Relaxed structures: amorphous SiO2/HfO2 with an oxide layer of 50% Al and 50% Mo

Each slab has the added oxide between SiO2 below and HfO2 above. Learned potentials melted, quenched and relaxed it. DFT then relaxed only its middle, for up to 12 steps.

A slab (Al4Hf24Mo4O114Si24), relaxed in r2SCAN:
170
Lattice="10.5 0 0 0 10.5 0 0 0 30" pbc="T T F"
O 10.183 8.895 5.32
O 0.717 1.18 5.543
O 9.416 6.224 5.591
O 10.373 3.712 5.669
O 7.665 4.291 5.941
O 4.187 0.811 6.038
Si 0.645 10.102 6.015
O 5.076 3.48 6.083
Si 9.2 7.764 6.086
O 7.568 8.087 6.14
O 2.51 2.918 6.22
Si 9.216 4.729 6.245
O 2.205 9.547 6.171
Si 0.905 2.618 6.346
O 4.89 8.663 6.493
Si 3.995 2.358 6.612
Si 6.223 4.49 6.688
O 5.842 6.102 6.65
Si 3.746 9.859 6.711
Si 6.169 7.696 6.949
O 10.27 10.38 7.348
O 9.73 7.758 7.621
O 9.373 4.705 7.875
O 0.59 2.769 7.966
O 4.166 2.169 8.232
O 6.368 3.982 8.216
O 3.679 10.112 8.331
Si 9.988 9.17 8.362
O 6.127 0.39 8.513
O 6.428 7.874 8.572
Si 10.389 3.931 8.887
Si 4.596 0.791 8.994
O 0.977 9.071 8.982
O 8.571 9.499 9.039
Si 7.504 0.181 9.341
O 8.375 1.544 9.27
O 1.067 4.97 9.252
Si 6.255 4.369 9.763
O 2.664 7.145 9.823
O 7.01 5.762 9.978
Si 6.632 7.317 10.083
O 9.714 3.463 10.279
O 4.725 4.442 10.283
Si 1.55 8.276 10.301
Si 1.676 5.926 10.372
O 4.429 1.069 10.548
Si 8.448 2.506 10.57
O 7.041 3.293 10.677
O 6.946 10.448 10.827
O 0.573 7.055 10.892
O 5.235 7.516 10.887
O 7.778 7.903 11.089
O 2.401 4.96 11.45
O 1.951 9.303 11.495
Si 3.935 4.492 11.702
O 8.553 1.616 11.928
Si 4.495 1.473 12.114
Si 7.343 0.556 12.284
O 3.994 3.004 12.353
Si 4.96 7.199 12.457
O 4.595 5.63 12.655
Si 7.711 8.134 12.7
O 3.512 0.427 12.832
O 5.969 1.278 12.755
Si 2.831 9.467 12.864
O 3.812 8.199 12.97
O 7.785 9.717 13.081
O 6.32 7.521 13.273
O 8.895 7.344 13.431
O 0.992 7.516 13.93
O 2.137 9.604 14.349
Si 10.095 6.861 14.357
O 7.985 1.491 14.491
O 9.98 5.319 14.817
O 9.929 9.982 14.884
O 0.09 2.257 15.266
Mo 9.308 0.985 15.441
O 2.693 4.477 15.565
Mo 1.248 8.6 15.636
O 5.21 5.091 15.77
Al 1.347 3.288 15.884
O 10.166 7.546 15.933
O 2.664 2.173 16.237
O 7.705 6.504 16.251
O 2.395 7.629 16.355
O 5.21 2.553 16.493
O 8.136 3.809 16.744
Mo 3.964 3.868 16.682
Hf 9.409 5.354 16.756
O 1.329 10.066 16.936
Mo 6.127 6.176 17.008
O 5.237 7.594 17.046
Al 2.804 0.643 17.068
O 8.415 0.768 17.056
O 0.586 4.236 17.14
O 4.335 10.399 17.227
Hf 7.011 2.308 17.316
O 4.936 4.932 18.03
O 3.006 3.676 18.31
O 10.099 6.218 18.581
O 2.466 1.001 18.787
O 6.984 6.034 18.801
O 6.467 0.888 18.854
O 6.531 8.824 18.933
O 9.831 8.847 18.877
O 6.782 3.375 18.971
Hf 4.778 9.847 19.044
Hf 1.002 4.755 19.13
O 2.864 8.944 19.092
O 9.882 0.881 19.18
O 9.54 3.886 19.319
O 2.751 5.921 19.268
Hf 1.027 9.948 19.273
Hf 8.203 9.984 19.313
Al 4.124 4.761 19.592
Al 7.934 4.529 19.787
O 1.217 3.178 20.421
O 4.463 3.213 20.447
Hf 6.468 7.317 20.444
Hf 9.872 7.291 20.388
Hf 2.824 1.942 20.491
Hf 6.302 2.092 20.538
Hf 2.887 7.473 20.515
Hf 9.782 2.268 20.572
O 4.721 8.37 20.628
O 1.048 8.427 20.705
O 4.581 0.646 20.779
O 8.173 8.461 20.752
O 8.009 0.679 20.946
O 0.851 5.851 20.926
O 4.766 5.856 20.86
O 8.147 5.894 20.933
O 1.217 0.612 20.994
O 7.957 3.212 21.075
O 2.844 1.788 22.598
O 6.343 1.785 22.599
O 9.849 1.79 22.6
O 2.842 7.037 22.597
O 6.347 7.034 22.595
O 9.854 7.039 22.598
O 2.84 4.51 22.795
O 6.343 4.507 22.792
O 9.844 4.51 22.791
O 2.845 9.76 22.798
O 6.344 9.757 22.792
O 9.846 9.76 22.797
Hf 1.095 0.375 23.084
Hf 4.593 0.373 23.083
Hf 8.093 0.372 23.084
Hf 1.093 5.627 23.081
Hf 4.591 5.622 23.077
Hf 8.092 5.622 23.079
Hf 2.84 3.037 24.184
Hf 6.34 3.036 24.183
Hf 9.843 3.039 24.184
Hf 2.844 8.286 24.184
Hf 6.344 8.284 24.181
Hf 9.847 8.288 24.186
O 1.093 1.745 24.557
O 4.592 1.74 24.557
O 8.089 1.741 24.555
O 1.089 4.187 24.61
O 4.592 4.182 24.605
O 8.092 4.183 24.606
O 1.094 6.993 24.557
O 4.595 6.989 24.55
O 8.094 6.99 24.55
O 1.096 9.436 24.614
O 4.596 9.43 24.608
O 8.092 9.432 24.609

A slab (Al4Hf24Mo4O114Si24), relaxed in r2SCAN:
170
Lattice="10.5 0 0 0 10.5 0 0 0 30" pbc="T T F"
O 1.71 0.561 5.409
O 2.025 3.406 5.537
O 8.828 3.955 5.848
O 2.77 6.049 5.799
O 9.518 6.581 5.789
O 4.935 7.755 5.912
O 2.35 8.626 5.917
O 10.242 9.147 5.883
Si 1.447 2 6.13
O 10.325 1.927 6.253
Si 1.227 9.735 6.253
O 7.623 1.511 6.358
Si 3.375 7.465 6.367
Si 2.111 4.739 6.513
O 7.717 8.217 6.464
Si 8.882 2.516 6.625
Si 9.522 5.212 6.632
Si 9.323 7.994 6.571
Si 6.15 8.318 6.884
O 0.576 4.932 7.011
O 5.924 9.937 6.976
Si 6.875 0.625 7.524
O 2.175 1.933 7.588
O 3.033 4.495 7.809
O 1.116 10.161 7.842
O 8.635 5.38 7.999
O 3.365 7.484 7.993
O 9.944 7.774 8.078
O 8.842 2.826 8.223
O 5.944 7.46 8.264
O 8.086 10.448 8.369
O 5.98 1.523 8.516
Si 1.67 0.915 8.74
Si 8.258 4.146 8.975
Si 4.543 7.228 9.082
O 6.67 3.954 9.198
Si 3.325 4.423 9.373
O 0.666 1.871 9.644
Si 5.772 2.696 9.586
O 2.902 0.533 9.721
O 4.238 3.131 9.722
O 4.213 5.737 9.688
Si 9.986 8.12 9.665
Si 8.671 10.022 9.841
O 10.294 9.743 9.876
O 8.391 8.394 10.06
O 1.931 4.209 10.188
O 8.741 4.397 10.461
O 4.634 8.045 10.458
O 0.405 7.183 10.618
Si 1.106 2.936 10.811
O 8.277 0.543 11.021
O 6.325 2.165 11.001
Si 2.951 0.798 11.325
O 6.111 9.837 11.292
Si 6.774 0.749 11.624
O 2.115 2.115 11.768
O 10.445 3.38 11.823
Si 5.487 8.431 11.784
Si 8.998 4.085 12.02
O 2.301 10.004 11.986
O 4.35 1.049 12.052
O 6.758 7.483 12.219
Si 0.564 7.043 12.278
O 8.489 5.448 12.732
O 1.009 5.564 12.76
O 9.608 7.67 12.752
O 8.236 3.022 12.985
Si 8.134 7.008 13
O 1.794 7.817 12.961
O 4.368 8.579 12.969
O 6.72 0.973 13.242
Si 2.795 9.039 13.175
O 3.693 3.9 13.749
Hf 4.6 1.981 13.8
Al 2.145 4.82 13.868
O 9.458 0.786 13.96
Mo 8.133 1.712 14.355
O 0.99 3.535 14.432
O 7.761 7.308 14.554
O 2.481 9.721 14.608
O 4.74 0.446 15.022
O 5.966 2.861 14.956
O 2.649 5.464 15.449
O 9.027 3 15.633
O 5.567 5.8 15.717
O 7.522 0.85 15.847
O 3.454 2.29 15.797
Hf 4.38 4.21 15.805
O 0.586 7.441 15.88
Mo 0.288 3.091 15.961
Hf 2.789 0.36 16.16
Mo 7.09 6.694 16.182
O 0.952 1.511 16.298
Hf 5.736 1.377 16.63
O 8.257 5.633 16.777
O 0.772 4.368 17.105
Al 2.123 5.626 17.138
O 6.811 8.035 17.23
O 9.283 9.245 17.155
Mo 0.246 8.213 17.349
O 5.523 3.209 17.434
O 4.381 10.459 17.365
O 1.485 9.687 17.507
O 3.525 4.719 17.714
O 2.131 7.024 18.191
O 10.025 6.861 18.337
O 6.628 0.8 18.563
Al 4.974 4.396 18.664
O 6.11 5.687 18.697
O 2.58 1.128 18.832
O 9.991 1.062 18.772
Hf 8.432 10.129 18.893
Hf 4.117 10.099 19.294
Al 1.095 10.451 19.253
O 4.824 8.322 19.625
O 10.293 9.184 19.595
O 7.836 8.46 19.804
O 2.424 9.241 19.93
O 8.054 3.22 19.987
O 4.656 3.26 19.987
O 1.044 3.458 20.085
Hf 6.318 6.991 20.101
Hf 2.827 7.261 20.131
Hf 6.493 2.086 20.224
Hf 2.685 2.441 20.318
Hf 9.856 2.375 20.285
Hf 9.663 7.323 20.266
O 8.104 0.746 20.715
O 4.661 0.816 20.74
O 4.435 6.086 20.734
O 1.042 6.479 20.723
O 1.061 0.962 20.798
O 8.114 6.116 20.767
O 2.815 2.075 22.376
O 6.315 2.083 22.381
O 9.809 2.079 22.37
O 2.824 7.324 22.371
O 6.33 7.331 22.375
O 9.814 7.325 22.366
O 2.82 4.796 22.572
O 6.319 4.803 22.578
O 9.819 4.797 22.568
O 2.822 10.048 22.563
O 6.32 10.052 22.571
O 9.817 10.052 22.56
Hf 1.068 0.664 22.849
Hf 4.57 0.667 22.862
Hf 8.068 0.671 22.855
Hf 1.069 5.91 22.853
Hf 4.57 5.915 22.86
Hf 8.072 5.918 22.857
Hf 2.816 3.326 23.964
Hf 6.317 3.333 23.968
Hf 9.816 3.327 23.96
Hf 2.822 8.578 23.954
Hf 6.325 8.58 23.96
Hf 9.82 8.579 23.95
O 1.061 2.03 24.325
O 4.563 2.033 24.338
O 8.068 2.037 24.333
O 1.07 7.282 24.319
O 4.575 7.283 24.33
O 8.08 7.287 24.332
O 1.067 4.473 24.387
O 4.564 4.476 24.392
O 8.069 4.481 24.389
O 1.071 9.724 24.375
O 4.57 9.724 24.384
O 8.073 9.73 24.382

A slab (Al4Hf24Mo4O114Si24), relaxed in r2SCAN:
170
Lattice="10.5 0 0 0 10.5 0 0 0 30" pbc="T T F"
O 8.546 9.016 5.299
O 9.991 1.163 5.496
O 8.214 6.169 5.529
O 1.482 3.083 5.925
O 9.409 3.753 5.942
O 6.736 4.058 6.125
Si 7.879 7.685 6.063
Si 9.007 10.452 6.051
O 2.165 5.665 6.208
O 6.249 7.796 6.218
O 7.59 0.715 6.268
Si 10.462 2.546 6.285
Si 8.198 4.75 6.372
O 4.088 3.887 6.545
O 3.49 7.952 6.512
Si 2.477 4.132 6.693
O 5.176 10.099 6.734
Si 4.969 8.501 6.956
Si 2.273 7.023 7.106
Si 5.566 3.624 7.174
O 0.841 7.789 7.156
Si 6.334 0.602 7.286
O 9.816 9.944 7.376
O 5.664 2.043 7.486
O 8.616 7.689 7.501
O 10.492 2.224 7.868
Si 10.016 8.405 7.877
O 8.33 4.993 7.989
O 2.137 4.033 8.278
O 4.992 8.235 8.545
O 5.89 4.426 8.572
O 2.608 6.528 8.631
O 6.987 0.029 8.651
Si 0.028 1.671 9.348
Si 7.31 4.896 9.253
O 1.101 0.469 9.386
Si 2.473 5.149 9.434
O 10.145 8.197 9.45
O 9.095 1.102 9.725
O 2.584 8.874 9.828
Si 4.227 8.885 9.862
Si 7.755 0.318 10.022
O 4.595 10.48 10.017
O 7.735 3.564 10.142
O 3.849 4.982 10.285
O 7.559 6.106 10.286
O 0.31 2.812 10.426
O 1.302 5.192 10.535
Si 1.617 9.978 10.55
O 3.76 2.513 10.766
O 8.193 9.464 10.782
Si 9.588 8.64 10.903
O 6.85 1.266 10.967
Si 4.003 0.959 11.2
O 4.655 8.12 11.244
Si 7.104 2.783 11.41
Si 4.213 3.917 11.438
Si 0.44 4.101 11.367
O 2.531 0.349 11.53
O 0.37 9.46 11.462
O 9.55 4.834 11.703
Si 8.435 6.021 11.703
O 5.799 3.743 11.787
O 9.257 7.4 11.852
O 4.775 0.949 12.578
O 1.217 3.582 12.677
O 3.592 4.493 12.842
O 7.784 2.842 12.891
O 7.425 5.764 12.907
Si 4.756 8.263 12.856
O 6.335 8.622 13.164
O 4.505 6.758 13.549
Al 6.98 4.28 13.63
O 3.746 9.188 13.645
Al 3.75 0.435 13.914
O 2.174 1.275 13.991
Si 1.426 2.691 14.024
O 5.439 4.15 14.547
Mo 3.95 5.337 14.52
O 7.93 0.275 14.574
O 10.413 2.5 14.55
Mo 7.253 9.102 14.699
O 8.521 8.026 14.886
Hf 8.598 2.144 15.091
O 2.477 3.513 15.055
O 7.822 4 15.192
O 4.505 1.096 15.299
O 2.624 6.019 15.531
Al 3.444 2.273 15.944
O 6.045 8.795 15.95
O 5.055 5.928 16.071
Hf 6.366 4.172 16.654
O 6.973 2.065 16.797
O 10.291 5.72 16.786
O 9.398 1.738 16.879
O 4.511 3.383 16.871
Hf 4.722 7.702 17.179
O 7.597 5.647 17.406
O 3.48 9.155 17.397
O 3.04 1.508 17.488
Hf 1.679 5.751 17.503
O 8.415 9.821 17.467
Mo 8.22 0.907 18.003
Mo 9.168 5.779 18.25
Hf 4.936 1.975 18.315
Al 2.808 10.462 18.297
O 1.749 4.076 18.433
O 3.261 6.677 18.38
O 6.044 7.531 18.53
O 6.319 3.621 18.707
O 6.462 0.591 18.811
O 0.524 6.691 18.948
O 1.204 10.367 18.925
O 9.374 4.302 19.033
O 4.06 0.448 19.517
O 9.125 1.162 19.559
O 8.634 6.974 19.647
O 4.078 3.133 19.838
Hf 2.244 3.622 20.253
Hf 3.333 7.134 20.422
Hf 6.521 7.178 20.377
Hf 0.229 0.332 20.456
Hf 5.863 3.898 20.61
O 4.838 5.758 20.57
O 4.717 8.513 20.609
Hf 5.655 10.44 20.644
Hf 10.424 7.371 20.789
O 9.84 9.129 20.839
O 1.491 1.925 20.973
O 1.947 5.487 21.002
O 1.812 8.402 20.964
O 7.099 9.015 21.028
O 6.296 1.897 21.072
O 7.221 5.322 21.052
O 3.404 0.127 22.635
O 8.656 0.129 22.644
O 3.403 3.631 22.637
O 8.653 3.632 22.644
O 3.405 7.129 22.636
O 8.656 7.128 22.643
O 0.876 0.134 22.835
O 6.128 0.136 22.835
O 0.875 3.634 22.832
O 6.128 3.635 22.835
O 0.877 7.133 22.834
O 6.129 7.135 22.837
Hf 1.99 1.885 23.12
Hf 7.242 1.885 23.127
Hf 1.991 5.384 23.12
Hf 7.243 5.385 23.129
Hf 1.992 8.883 23.121
Hf 7.244 8.885 23.128
Hf 4.655 0.133 24.221
Hf 9.908 0.133 24.227
Hf 4.656 3.633 24.221
Hf 9.908 3.633 24.226
Hf 4.656 7.134 24.222
Hf 9.908 7.133 24.226
O 0.554 1.885 24.648
O 3.361 1.882 24.591
O 5.802 1.884 24.648
O 8.612 1.885 24.6
O 0.556 5.383 24.647
O 3.363 5.385 24.592
O 5.802 5.383 24.649
O 8.613 5.385 24.602
O 0.554 8.885 24.647
O 3.362 8.881 24.593
O 5.802 8.886 24.648
O 8.614 8.881 24.601

A slab (Al4Hf24Mo4O114Si24), relaxed in r2SCAN:
170
Lattice="10.5 0 0 0 10.5 0 0 0 30" pbc="T T F"
O 1.194 2.421 5.299
O 9.444 0.815 5.658
O 3.773 2.955 5.724
O 1.853 4.984 5.681
O 1.628 7.661 5.776
O 5.391 8.342 5.933
Si 2.246 3.444 6.016
O 3.962 6.274 6.003
O 7.312 9.922 5.957
O 5.031 0.62 6.073
Si 0.433 1.247 6.12
O 1.341 10.381 6.077
O 9.752 8.802 6.247
Si 2.404 6.354 6.371
O 6.418 5.698 6.504
Si 0.856 8.887 6.515
Si 5.823 9.786 6.546
Si 8.786 10.09 6.51
Si 4.861 2.137 6.631
O 6.269 3.005 6.643
Si 5.295 6.881 6.646
Si 6.443 4.4 7.496
O 0.125 1.775 7.624
O 2.088 3.343 7.615
O 2.34 6.485 8.001
O 1.108 8.76 8.112
O 8.699 10.322 8.125
O 4.353 1.982 8.182
O 5.27 7.155 8.248
O 5.719 9.681 8.175
O 5.158 4.375 8.491
O 7.704 4.504 8.527
Si 0.986 2.712 8.604
Si 1.553 7.498 9.014
Si 5.941 8.342 9.104
O 7.562 8.178 9.229
Si 4.459 3.156 9.326
O 0.121 3.906 9.251
O 0.296 6.622 9.485
Si 8.386 9.56 9.51
O 1.579 1.705 9.693
O 3.208 3.869 10.077
Si 7.848 4.595 10.15
Si 0.15 5.202 10.218
O 2.345 8.061 10.293
O 9.735 9.292 10.361
O 5.213 8.35 10.522
O 7.4 10.392 10.521
O 5.249 2.448 10.565
O 7.713 3.113 10.808
O 9.165 5.246 10.787
O 6.733 5.544 10.874
Si 1.608 1.31 11.246
O 2.598 0.037 11.352
O 1.269 5.027 11.352
Si 2.561 4.066 11.57
Si 2.316 8.966 11.638
Si 6.411 2.667 11.667
O 0.145 0.852 11.775
Si 10.092 9.831 11.858
O 2.077 2.593 12.084
Si 5.101 8.19 12.12
Si 7.244 10.352 12.147
O 0.837 8.892 12.361
O 6.743 1.345 12.54
Si 6.471 5.484 12.486
O 3.56 8.472 12.54
O 5.993 3.892 12.688
O 3.486 4.711 12.671
O 5.421 6.717 12.698
O 6.146 9.294 12.716
O 8.712 9.893 12.726
O 7.567 5.706 13.654
Al 3.995 4.169 14.228
O 3.71 2.522 14.62
O 3.484 10.458 14.81
O 9.035 2.561 15.167
O 5.375 4.854 15.184
O 3.508 7.769 15.221
Al 6.978 5.637 15.268
O 2.88 4.956 15.424
O 1.092 1.493 15.998
Mo 3.938 9.31 15.993
Hf 3.15 1.723 16.2
O 6.236 6.976 16.156
O 5.716 9.476 16.25
Hf 4.225 6.232 16.291
Mo 10.185 2.555 16.392
O 0.347 4.226 16.511
O 7.858 0.505 16.647
O 8.116 5.267 16.625
O 5.232 1.518 16.725
Al 1.973 4.678 16.96
O 3.136 10.189 17.378
O 2.899 3.228 17.486
O 2.543 6.239 17.465
Al 6.173 8.091 17.526
Mo 6.485 0.617 17.601
O 9.85 7.145 17.644
O 4.462 7.707 17.832
O 9.441 2.259 18.009
Mo 8.634 6.095 18.14
O 6.295 9.558 18.633
O 7.333 7.326 18.661
O 7.028 1.643 19.052
O 9.62 4.828 19.053
O 4.356 4.919 19.225
O 1.871 1.386 19.324
O 4.402 1.4 19.302
O 7.141 4.721 19.251
O 1.801 4.799 19.299
Hf 3.106 6.597 19.408
O 2.103 8.458 19.395
Hf 3.252 3.168 19.645
Hf 8.376 3.187 19.573
Hf 3.131 10.26 19.589
O 4.798 7 20.526
O 10.112 10.134 20.492
O 10.054 6.805 20.599
Hf 5.821 5.097 20.714
Hf 5.835 1.346 20.841
O 9.988 3.056 20.785
Hf 0.509 5.005 20.779
Hf 0.61 8.441 20.817
Hf 6.262 8.449 20.786
O 4.714 9.905 20.787
Hf 0.596 1.324 20.853
O 4.814 3.206 20.996
O 2.031 6.55 21.232
O 7.312 2.958 21.264
O 2.023 3.13 21.288
O 7.162 6.669 21.326
O 2.036 10.228 21.317
O 7.193 10.209 21.283
O 0.828 1.401 22.91
O 6.078 1.399 22.911
O 0.826 4.902 22.909
O 6.076 4.902 22.91
O 0.827 8.403 22.908
O 6.076 8.4 22.909
O 3.356 1.393 23.106
O 8.605 1.395 23.107
O 3.355 4.892 23.105
O 8.605 4.893 23.108
O 3.355 8.393 23.105
O 8.605 8.393 23.105
Hf 2.243 3.143 23.394
Hf 7.492 3.145 23.395
Hf 2.243 6.644 23.392
Hf 7.492 6.643 23.394
Hf 2.242 10.143 23.395
Hf 7.492 10.143 23.393
Hf 4.828 1.392 24.496
Hf 10.079 1.394 24.495
Hf 4.827 4.893 24.495
Hf 10.079 4.893 24.494
Hf 4.828 8.392 24.494
Hf 10.078 8.393 24.494
O 0.874 3.149 24.864
O 3.682 3.142 24.92
O 6.123 3.147 24.867
O 8.933 3.143 24.922
O 0.874 6.649 24.865
O 3.683 6.642 24.918
O 6.123 6.648 24.867
O 8.934 6.643 24.919
O 0.874 10.148 24.867
O 3.683 10.142 24.92
O 6.124 10.145 24.866
O 8.933 10.143 24.918

A slab (Al4Hf24Mo4O114Si24), relaxed in r2SCAN:
170
Lattice="10.5 0 0 0 10.5 0 0 0 30" pbc="T T F"
O 4.05 3.231 5.399
O 6.595 4.036 5.471
O 1.349 4.02 5.651
O 7.47 6.649 5.662
O 6.12 1.372 5.808
O 5.039 7.69 5.817
O 3.249 5.728 5.881
Si 5.555 2.891 5.983
O 6.96 9.418 6.018
Si 2.902 4.169 6.131
O 9.084 4.483 6.07
Si 7.578 5.099 6.236
Si 6.583 7.89 6.298
O 8.576 0.774 6.49
Si 0.034 3.964 6.636
Si 3.808 7.034 6.646
Si 7.029 0.372 6.744
O 2.605 8.134 6.755
O 0.008 2.388 7.023
O 0.534 10.145 6.987
Si 9.966 0.881 7.3
O 5.448 2.96 7.59
Si 1.488 8.949 7.641
O 2.979 3.756 7.722
O 0.316 5.029 7.827
O 6.995 5.216 7.771
O 6.71 7.757 7.922
O 4.504 6.445 8.02
O 0.514 7.755 8.197
O 6.599 0.377 8.369
Si 4.164 3.02 8.547
Si 6.077 6.374 8.489
O 2.411 9.719 8.727
O 9.461 0.794 8.829
Si 0.559 6.25 8.838
O 3.743 1.508 8.955
O 2.069 6.114 9.47
Si 2.607 0.58 9.637
O 4.5 3.891 9.865
Si 6.542 10.233 9.854
O 1.345 1.566 9.954
O 6.16 6.035 10.047
O 10.081 6.045 10.149
O 5.394 9.079 10.192
Si 9.428 0.069 10.274
O 8.024 9.773 10.332
O 0.203 9.602 10.642
Si 5.112 5.059 10.784
O 3.221 0.037 11.03
O 5.862 0.742 10.98
Si 2.424 6.398 11.029
O 10.45 3.621 11.107
O 9.555 1.274 11.328
Si 0.475 2.097 11.271
O 3.943 5.999 11.372
O 2.096 7.942 11.381
Si 4.726 10.067 11.371
Si 10.419 5.172 11.516
Si 0.834 8.805 11.912
O 5.968 4.3 11.959
O 1.436 5.539 11.976
O 1.351 1.794 12.546
O 10.073 7.958 12.454
O 9.461 5.545 12.799
O 4.75 9.582 12.895
O 1.377 9.555 13.261
O 5.087 1.675 13.545
Mo 5.346 3.434 13.469
O 3.755 3.989 13.502
Si 9.465 6.985 13.587
O 7.511 2.338 13.654
Al 1.292 0.753 13.952
O 7.961 7.415 14.018
Al 5.482 0.041 14.127
O 9.967 1.041 14.16
O 7.115 9.953 14.36
O 1.05 4.344 14.666
O 2.506 1.94 14.76
Mo 8.612 1.854 14.879
O 6.005 4.154 14.969
O 10.327 7.252 14.967
Si 7.305 8.49 15.025
Hf 1.466 8.605 15.394
O 9.19 3.344 15.593
Mo 2.101 3.417 15.596
O 1.331 10.45 15.574
O 5.928 7.99 15.668
O 4.883 0.333 15.804
O 3.494 4.384 16.192
O 8.068 0.951 16.41
O 8.376 8.744 16.353
Al 5.201 4.324 16.531
O 3.095 8.267 16.483
O 8.408 5.76 16.82
Al 9.682 7.152 16.939
O 1.009 2.857 17.021
O 5.569 2.672 17.183
O 0.514 8.459 17.193
Hf 9.861 4.322 17.332
O 5.663 5.787 17.32
O 0.419 5.874 17.261
Si 7.971 10.078 17.309
Hf 4.984 8.015 17.431
Mo 4.885 1.01 17.481
O 3.201 1.453 17.511
O 6.41 9.927 17.689
O 4.127 9.684 18.438
Hf 2.062 8.649 18.506
O 8.967 10.31 18.542
Hf 7.244 5.807 18.584
O 8.288 3.951 18.716
O 3.459 7.144 18.745
O 8.823 7.198 18.695
O 3.17 3.586 18.936
Hf 1.729 2.269 18.966
O 0.348 3.902 19.201
O 6.045 7.488 19.202
O 1.972 0.073 19.345
O 5.153 1.389 19.455
O 5.781 4.991 19.995
O 0.871 7.988 19.958
Hf 3.815 0.087 20.312
O 0.181 1.725 20.273
Hf 9.399 0.226 20.417
Hf 9.34 3.465 20.388
Hf 4.41 3.578 20.39
Hf 4.499 6.83 20.393
Hf 9.683 7.235 20.453
O 8.229 1.748 20.9
O 3.056 1.902 20.931
O 8.712 5.383 20.89
O 3.533 8.683 20.923
O 3.363 5.243 20.99
O 8.661 8.852 20.967
O 4.445 0.047 22.58
O 9.694 0.048 22.573
O 4.443 3.543 22.581
O 9.692 3.544 22.575
O 4.44 7.041 22.574
O 9.69 7.043 22.569
O 1.915 0.046 22.774
O 7.162 0.042 22.77
O 1.912 3.544 22.774
O 7.161 3.541 22.773
O 1.909 7.044 22.763
O 7.16 7.043 22.763
Hf 3.029 1.796 23.065
Hf 8.278 1.793 23.058
Hf 3.026 5.295 23.058
Hf 8.276 5.293 23.052
Hf 3.026 8.793 23.056
Hf 8.276 8.793 23.05
Hf 0.44 0.043 24.161
Hf 5.691 0.04 24.165
Hf 0.437 3.544 24.163
Hf 5.69 3.542 24.166
Hf 0.437 7.043 24.155
Hf 5.689 7.041 24.158
O 4.392 1.796 24.544
O 9.641 1.796 24.535
O 4.391 5.296 24.536
O 9.639 5.299 24.531
O 4.392 8.792 24.53
O 9.641 8.794 24.526
O 1.583 1.794 24.588
O 6.835 1.79 24.584
O 1.582 5.296 24.582
O 6.834 5.294 24.58
O 1.584 8.79 24.58
O 6.836 8.789 24.58
